Relaxed crystal structures

PbSnS2 (R3m), relaxed in r2SCAN+rVV10:
{"group": "R3m", "cell": {"a": 4.143, "c": 20.398}, "sites": [["Sn", "3a", 0, 0, 0], ["Pb", "3a", 0, 0, 0.5003], ["S", "3a", 0, 0, 0.7426], ["S", "3a", 0, 0, 0.2484]]}

BaPb3SnS5 (R3m), relaxed in r2SCAN+rVV10:
{"group": "R3m", "cell": {"a": 4.25, "c": 51.991}, "sites": [["Ba", "3a", 0, 0, 0], ["Sn", "3a", 0, 0, 0.4022], ["Pb", "3a", 0, 0, 0.7993], ["Pb", "3a", 0, 0, 0.1978], ["Pb", "3a", 0, 0, 0.5965], ["S", "3a", 0, 0, 0.7038], ["S", "3a", 0, 0, 0.0999], ["S", "3a", 0, 0, 0.4986], ["S", "3a", 0, 0, 0.8972], ["S", "3a", 0, 0, 0.2966]]}

BaPb4S5 (R-3m), relaxed in r2SCAN+rVV10:
{"group": "R-3m", "cell": {"a": 4.268, "c": 52.193}, "sites": [["Ba", "3a", 0, 0, 0], ["Pb", "6c", 0, 0, 0.199], ["Pb", "6c", 0, 0, 0.4028], ["S", "3b", 0, 0, 0.5], ["S", "6c", 0, 0, 0.102], ["S", "6c", 0, 0, 0.2968]]}

Tl4SnS3 (I4cm), relaxed in r2SCAN:
{"group": "I4cm", "cell": {"a": 8.183, "c": 13.473}, "sites": [["Tl", "8c", 0.1491, 0.6491, 0.16], ["Tl", "8c", 0.1473, 0.6473, 0.8668], ["Sn", "4a", 0, 0, 0.0126], ["S", "4a", 0, 0, 0.1958], ["S", "8c", 0.3317, 0.8317, 0.0055]]}

Pb3SnS4 (Pm), relaxed in r2SCAN+rVV10:
{"group": "Pm", "cell": {"a": 4.288, "b": 4.131, "c": 11.61, "beta": 90.79}, "sites": [["Sn", "1a", 0.129, 0, 0.118], ["S", "1b", 0.5221, 0.5, 0.1367], ["S", "1a", 0.0544, 0, 0.3397], ["Pb", "1b", 0.6238, 0.5, 0.371], ["Pb", "1a", 0.3776, 0, 0.6206], ["S", "1b", 0.9395, 0.5, 0.6379], ["S", "1a", 0.4425, 0, 0.8502], ["Pb", "1b", 0.884, 0.5, 0.8755]]}

Pb3SnS4 (R3m), relaxed in r2SCAN:
{"group": "R3m", "cell": {"a": 8.522, "c": 10.158}, "sites": [["Pb", "9b", 0.1657, 0.8343, 0], ["Sn", "3a", 0, 0, 0.6771], ["S", "3a", 0, 0, 0.1651], ["S", "9b", 0.1831, 0.8169, 0.4873]]}

PbSnS2 (P21), relaxed in r2SCAN+rVV10:
{"group": "P2_1", "cell": {"a": 5.931, "b": 5.884, "c": 6.026, "beta": 101.87}, "sites": [["Sn", "2a", -0.0229, 0.005, 0.7496], ["Pb", "2a", 0.4629, 0.4865, 0.7469], ["S", "2a", 0.5809, 0.4855, 0.2271], ["S", "2a", 0.0205, 0.9498, 0.1781]]}
